Relaxed structures from a DFT study of gaseous SiF3(NHtBu); name: (tert-butylamino)trifluorosilane

They can include metastable forms and fragments. An ion may have rearranged or come apart. Learned potentials proposed many of the starting structures.

The neutral form of SiF3(NHtBu) (4 C, 3 F, 10 H, 1 N and 1 Si atoms, singlet), relaxed in ωB97X-D3(BJ):
19
pbc="F F F"
Si -1.102 -1.421 -1.518
F -2.351 -0.553 -1.964
F -1.694 -2.454 -0.468
F -0.615 -2.246 -2.78
C 1.138 -0.454 1.303
C 0.306 0.297 0.254
C 0.985 1.622 -0.114
C -1.101 0.566 0.795
N 0.198 -0.527 -0.964
H 1.253 0.145 2.22
H 2.144 -0.677 0.913
H 0.654 -1.408 1.565
H 1.988 1.442 -0.536
H 0.389 2.164 -0.864
H 1.103 2.263 0.774
H -1.045 1.184 1.703
H -1.612 -0.372 1.066
H -1.714 1.1 0.054
H 1.077 -0.671 -1.439

The cation of SiF3(NHtBu) (4 C, 3 F, 10 H, 1 N and 1 Si atoms, charge +1, doublet), relaxed in ωB97X-D3(BJ):
19
pbc="F F F"
Si 1.53 1.539 1.09
F 2.685 2.344 0.429
F 0.326 2.434 1.506
F 2.013 0.62 2.246
C -1.293 0.588 -0.931
C -0.211 -0.361 -0.244
C -0.662 -0.723 1.171
C 0.023 -1.583 -1.144
N 0.951 0.468 -0.232
H -0.985 0.876 -1.946
H -1.481 1.479 -0.318
H -2.204 -0.026 -0.986
H 0.097 -1.342 1.673
H -0.87 0.167 1.784
H -1.592 -1.304 1.112
H 0.783 -2.243 -0.699
H 0.346 -1.289 -2.155
H -0.916 -2.145 -1.236
H 1.46 0.501 -1.119

The anion of SiF3(NHtBu) (4 C, 3 F, 10 H, 1 N and 1 Si atoms, charge -1, doublet), relaxed in ωB97X-D3(BJ):
19
pbc="F F F"
Si -1.378 -1.61 -1.348
F -2.241 -0.137 -1.37
F -2.354 -2.265 -0.183
F -0.591 -3.089 -1.682
C 1.719 0.175 0.76
C 0.316 0.273 0.139
C 0.274 1.506 -0.783
C -0.715 0.441 1.271
N 0.072 -0.949 -0.621
H 1.964 1.084 1.334
H 2.481 0.049 -0.028
H 1.78 -0.69 1.443
H 1.038 1.409 -1.572
H -0.71 1.577 -1.267
H 0.465 2.436 -0.217
H -0.518 1.355 1.86
H -0.679 -0.431 1.944
H -1.729 0.499 0.852
H 0.806 -1.632 -0.533
